Relaxed structures from a DFT study of TaNBr adsorbed on N-terminated ε-TaN(10-11)

They can include metastable forms and reference structures, such as a clean host or a free molecule. Learned potentials proposed many of the starting structures, and made any amorphous part.

A slab (BrN49Ta49), relaxed in rev-vdW-DF2 with the first 56 atoms held:
99
Lattice="10.7408 0 0 0 10.4199 0 0 0 25" pbc="T T F"
N 3.712 1.023 6
N 9.083 3.628 6
N 3.712 6.233 6
N 9.083 8.838 6
Ta 5.541 0 6.553
Ta 0.17 2.605 6.553
Ta 5.541 5.21 6.553
Ta 0.17 7.815 6.553
Ta 2.224 0 6.961
N 7.594 0.559 6.961
Ta 7.594 2.605 6.961
N 2.224 3.164 6.961
Ta 2.224 5.21 6.961
N 7.594 5.769 6.961
Ta 7.594 7.815 6.961
N 2.224 8.374 6.961
Ta 9.648 0 7.369
Ta 4.277 2.605 7.369
Ta 9.648 5.21 7.369
Ta 4.277 7.815 7.369
N 0.735 1.023 7.922
N 6.106 3.628 7.922
N 0.735 6.233 7.922
N 6.106 8.838 7.922
N 5.292 1.023 8.447
N 10.662 3.628 8.447
N 5.292 6.233 8.447
N 10.662 8.838 8.447
Ta 7.12 0 9
Ta 1.75 2.605 9
Ta 7.12 5.21 9
Ta 1.75 7.815 9
Ta 3.803 0 9.408
N 9.174 0.559 9.408
Ta 9.174 2.605 9.408
N 3.803 3.164 9.408
Ta 3.803 5.21 9.408
N 9.174 5.769 9.408
Ta 9.174 7.815 9.408
N 3.803 8.374 9.408
Ta 0.486 0 9.816
Ta 5.857 2.605 9.816
Ta 0.486 5.21 9.816
Ta 5.857 7.815 9.816
N 2.315 1.023 10.369
N 7.685 3.628 10.369
N 2.315 6.233 10.369
N 7.685 8.838 10.369
N 6.872 1.023 10.894
N 1.501 3.628 10.894
N 6.872 6.233 10.894
N 1.501 8.838 10.894
Ta 8.7 0 11.447
Ta 3.33 2.605 11.447
Ta 8.7 5.21 11.447
Ta 3.33 7.815 11.447
N 0.018 0.559 11.844
N 5.379 8.368 11.842
Ta 0.017 2.598 11.855
N 5.381 3.147 11.862
Ta 5.398 5.185 11.85
N 0.014 5.773 11.863
Ta 0.03 7.809 11.866
Ta 5.384 10.412 11.857
Ta 7.435 2.609 12.265
Ta 2.068 5.213 12.272
Ta 7.43 7.811 12.264
Ta 2.067 10.415 12.278
N 3.891 1.022 12.805
N 9.272 3.633 12.803
N 3.912 6.216 12.783
N 9.261 8.835 12.793
N 8.401 1.016 13.324
N 3.045 3.609 13.334
N 8.423 6.223 13.347
N 3.067 8.793 13.318
Ta 10.268 0.052 13.883
Ta 4.979 2.584 13.943
Ta 10.348 5.251 13.944
Ta 4.991 7.79 13.901
Ta 1.487 2.663 14.281
N 6.999 3.179 14.327
Ta 6.88 5.193 14.27
N 1.658 5.796 14.345
N 6.999 8.371 14.334
Ta 6.876 10.389 14.263
N 1.595 0.626 14.376
Ta 1.595 7.801 14.385
Ta 9.094 2.644 14.606
Ta 3.741 5.223 14.593
Ta 9.074 7.874 14.587
Ta 3.741 10.353 14.676
N 5.391 0.924 15.166
N 0.002 3.626 15.159
N 5.385 6.182 15.151
N 10.697 8.88 15.319
N 2.67 9.048 15.95
Ta 1.163 10.156 16.209
Br 0.835 0.603 18.497

A slab (BrN49Ta49), relaxed in rev-vdW-DF2 with the first 56 atoms held:
99
Lattice="10.7408 0 0 0 10.4199 0 0 0 25" pbc="T T F"
N 3.712 1.023 6
N 9.083 3.628 6
N 3.712 6.233 6
N 9.083 8.838 6
Ta 5.541 0 6.553
Ta 0.17 2.605 6.553
Ta 5.541 5.21 6.553
Ta 0.17 7.815 6.553
Ta 2.224 0 6.961
N 7.594 0.559 6.961
Ta 7.594 2.605 6.961
N 2.224 3.164 6.961
Ta 2.224 5.21 6.961
N 7.594 5.769 6.961
Ta 7.594 7.815 6.961
N 2.224 8.374 6.961
Ta 9.648 0 7.369
Ta 4.277 2.605 7.369
Ta 9.648 5.21 7.369
Ta 4.277 7.815 7.369
N 0.735 1.023 7.922
N 6.106 3.628 7.922
N 0.735 6.233 7.922
N 6.106 8.838 7.922
N 5.292 1.023 8.447
N 10.662 3.628 8.447
N 5.292 6.233 8.447
N 10.662 8.838 8.447
Ta 7.12 0 9
Ta 1.75 2.605 9
Ta 7.12 5.21 9
Ta 1.75 7.815 9
Ta 3.803 0 9.408
N 9.174 0.559 9.408
Ta 9.174 2.605 9.408
N 3.803 3.164 9.408
Ta 3.803 5.21 9.408
N 9.174 5.769 9.408
Ta 9.174 7.815 9.408
N 3.803 8.374 9.408
Ta 0.486 0 9.816
Ta 5.857 2.605 9.816
Ta 0.486 5.21 9.816
Ta 5.857 7.815 9.816
N 2.315 1.023 10.369
N 7.685 3.628 10.369
N 2.315 6.233 10.369
N 7.685 8.838 10.369
N 6.872 1.023 10.894
N 1.501 3.628 10.894
N 6.872 6.233 10.894
N 1.501 8.838 10.894
Ta 8.7 0 11.447
Ta 3.33 2.605 11.447
Ta 8.7 5.21 11.447
Ta 3.33 7.815 11.447
N 0.021 0.559 11.849
N 0.006 5.774 11.834
Ta 5.402 10.393 11.85
Ta 0.026 2.599 11.861
N 5.382 3.162 11.853
Ta 5.38 5.206 11.862
Ta 0.013 7.815 11.859
N 5.391 8.354 11.87
Ta 2.071 5.185 12.249
Ta 2.082 0.001 12.264
Ta 7.433 2.602 12.27
Ta 7.455 7.825 12.29
N 3.926 1.01 12.787
N 9.258 3.619 12.787
N 3.882 6.233 12.808
N 9.27 8.854 12.809
N 8.426 1.013 13.344
N 3.08 3.594 13.344
N 3.044 8.806 13.347
N 8.396 6.207 13.367
Ta 10.367 0.044 13.917
Ta 4.991 2.591 13.929
Ta 10.279 5.216 13.859
Ta 4.987 7.803 13.947
N 1.567 5.753 14.215
N 1.672 0.606 14.312
Ta 1.543 2.604 14.282
N 7.007 3.177 14.339
Ta 6.822 5.187 14.27
Ta 1.504 7.809 14.285
N 7.021 8.404 14.339
Ta 6.883 10.406 14.274
Ta 3.738 0.03 14.597
Ta 9.111 2.632 14.597
Ta 3.647 5.2 14.686
Ta 9.16 7.816 14.67
N 0.064 8.891 15.111
N 5.386 0.962 15.159
N 5.34 6.153 15.166
N 0.039 3.629 15.3
N 10.197 6.34 15.686
Ta 0.97 5.186 16.219
Br 1.372 4.933 18.626

A slab (BrN49Ta49), relaxed in rev-vdW-DF2 with the first 56 atoms held:
99
Lattice="10.7408 0 0 0 10.4199 0 0 0 25" pbc="T T F"
N 3.712 1.023 6
N 9.083 3.628 6
N 3.712 6.233 6
N 9.083 8.838 6
Ta 5.541 0 6.553
Ta 0.17 2.605 6.553
Ta 5.541 5.21 6.553
Ta 0.17 7.815 6.553
Ta 2.224 0 6.961
N 7.594 0.559 6.961
Ta 7.594 2.605 6.961
N 2.224 3.164 6.961
Ta 2.224 5.21 6.961
N 7.594 5.769 6.961
Ta 7.594 7.815 6.961
N 2.224 8.374 6.961
Ta 9.648 0 7.369
Ta 4.277 2.605 7.369
Ta 9.648 5.21 7.369
Ta 4.277 7.815 7.369
N 0.735 1.023 7.922
N 6.106 3.628 7.922
N 0.735 6.233 7.922
N 6.106 8.838 7.922
N 5.292 1.023 8.447
N 10.662 3.628 8.447
N 5.292 6.233 8.447
N 10.662 8.838 8.447
Ta 7.12 0 9
Ta 1.75 2.605 9
Ta 7.12 5.21 9
Ta 1.75 7.815 9
Ta 3.803 0 9.408
N 9.174 0.559 9.408
Ta 9.174 2.605 9.408
N 3.803 3.164 9.408
Ta 3.803 5.21 9.408
N 9.174 5.769 9.408
Ta 9.174 7.815 9.408
N 3.803 8.374 9.408
Ta 0.486 0 9.816
Ta 5.857 2.605 9.816
Ta 0.486 5.21 9.816
Ta 5.857 7.815 9.816
N 2.315 1.023 10.369
N 7.685 3.628 10.369
N 2.315 6.233 10.369
N 7.685 8.838 10.369
N 6.872 1.023 10.894
N 1.501 3.628 10.894
N 6.872 6.233 10.894
N 1.501 8.838 10.894
Ta 8.7 0 11.447
Ta 3.33 2.605 11.447
Ta 8.7 5.21 11.447
Ta 3.33 7.815 11.447
N 5.379 3.165 11.843
N 5.389 8.374 11.849
N 0.008 0.553 11.853
Ta 0.009 2.597 11.862
Ta 5.387 5.206 11.862
N 0.02 5.748 11.867
Ta 0.031 7.788 11.85
Ta 5.393 10.415 11.863
Ta 7.441 2.582 12.269
Ta 2.085 5.225 12.282
Ta 7.452 7.818 12.262
Ta 2.057 10.414 12.266
N 3.878 1.013 12.782
N 9.258 3.618 12.82
N 3.903 6.245 12.81
N 9.294 8.826 12.788
N 8.437 0.988 13.349
N 8.421 6.208 13.332
N 3.053 8.825 13.339
N 3.021 3.605 13.358
Ta 4.885 2.606 13.867
Ta 10.366 5.198 13.945
Ta 4.989 7.855 13.918
Ta 10.352 10.411 13.931
N 1.631 0.559 14.344
Ta 1.468 2.573 14.259
N 6.959 3.175 14.283
Ta 6.88 5.238 14.275
N 1.653 5.802 14.337
Ta 1.508 7.807 14.273
N 7.041 8.415 14.312
Ta 6.894 10.413 14.28
Ta 3.723 0.022 14.594
Ta 9.109 7.838 14.595
Ta 9.054 2.567 14.703
Ta 3.77 5.215 14.673
N 0.016 3.563 15.147
N 5.428 6.28 15.117
N 0.009 8.777 15.166
N 5.385 1.002 15.337
N 4.741 3.705 15.727
Ta 6.302 2.588 16.145
Br 8.511 2.597 17.486

A slab (BrN49Ta49), relaxed in rev-vdW-DF2 with the first 56 atoms held:
99
Lattice="10.7408 0 0 0 10.4199 0 0 0 25" pbc="T T F"
N 3.712 1.023 6
N 9.083 3.628 6
N 3.712 6.233 6
N 9.083 8.838 6
Ta 5.541 0 6.553
Ta 0.17 2.605 6.553
Ta 5.541 5.21 6.553
Ta 0.17 7.815 6.553
Ta 2.224 0 6.961
N 7.594 0.559 6.961
Ta 7.594 2.605 6.961
N 2.224 3.164 6.961
Ta 2.224 5.21 6.961
N 7.594 5.769 6.961
Ta 7.594 7.815 6.961
N 2.224 8.374 6.961
Ta 9.648 0 7.369
Ta 4.277 2.605 7.369
Ta 9.648 5.21 7.369
Ta 4.277 7.815 7.369
N 0.735 1.023 7.922
N 6.106 3.628 7.922
N 0.735 6.233 7.922
N 6.106 8.838 7.922
N 5.292 1.023 8.447
N 10.662 3.628 8.447
N 5.292 6.233 8.447
N 10.662 8.838 8.447
Ta 7.12 0 9
Ta 1.75 2.605 9
Ta 7.12 5.21 9
Ta 1.75 7.815 9
Ta 3.803 0 9.408
N 9.174 0.559 9.408
Ta 9.174 2.605 9.408
N 3.803 3.164 9.408
Ta 3.803 5.21 9.408
N 9.174 5.769 9.408
Ta 9.174 7.815 9.408
N 3.803 8.374 9.408
Ta 0.486 0 9.816
Ta 5.857 2.605 9.816
Ta 0.486 5.21 9.816
Ta 5.857 7.815 9.816
N 2.315 1.023 10.369
N 7.685 3.628 10.369
N 2.315 6.233 10.369
N 7.685 8.838 10.369
N 6.872 1.023 10.894
N 1.501 3.628 10.894
N 6.872 6.233 10.894
N 1.501 8.838 10.894
Ta 8.7 0 11.447
Ta 3.33 2.605 11.447
Ta 8.7 5.21 11.447
Ta 3.33 7.815 11.447
N 5.379 3.166 11.844
Ta 0.021 7.797 11.847
N 0.008 0.553 11.853
Ta 0.019 2.595 11.86
Ta 5.388 5.204 11.861
N 0.017 5.757 11.863
N 5.383 8.371 11.859
Ta 5.392 10.415 11.868
Ta 7.428 2.603 12.275
Ta 2.073 5.215 12.271
Ta 7.442 7.815 12.259
Ta 2.068 10.414 12.252
N 3.914 1.038 12.811
N 9.274 3.625 12.804
N 3.897 6.237 12.798
N 9.275 8.829 12.786
N 8.403 0.987 13.348
N 8.422 6.218 13.325
N 3.036 8.808 13.345
N 3.026 3.6 13.354
Ta 10.322 0.006 13.921
Ta 4.96 2.639 13.904
Ta 10.36 5.211 13.942
Ta 4.97 7.817 13.929
N 1.596 0.55 14.278
Ta 1.514 2.561 14.316
N 6.988 3.205 14.325
Ta 6.892 5.225 14.266
N 1.628 5.806 14.327
Ta 1.487 7.816 14.268
N 7 8.403 14.308
Ta 6.878 10.399 14.287
Ta 3.623 0.055 14.619
Ta 9.103 2.638 14.607
Ta 9.087 7.85 14.596
Ta 3.675 5.223 14.674
N 5.401 6.195 15.127
N 0.008 3.566 15.175
N 10.736 8.793 15.154
N 5.463 1.014 15.374
N 4.119 3.586 15.789
Ta 4.293 1.913 16.636
Br 3.881 1.439 19.024
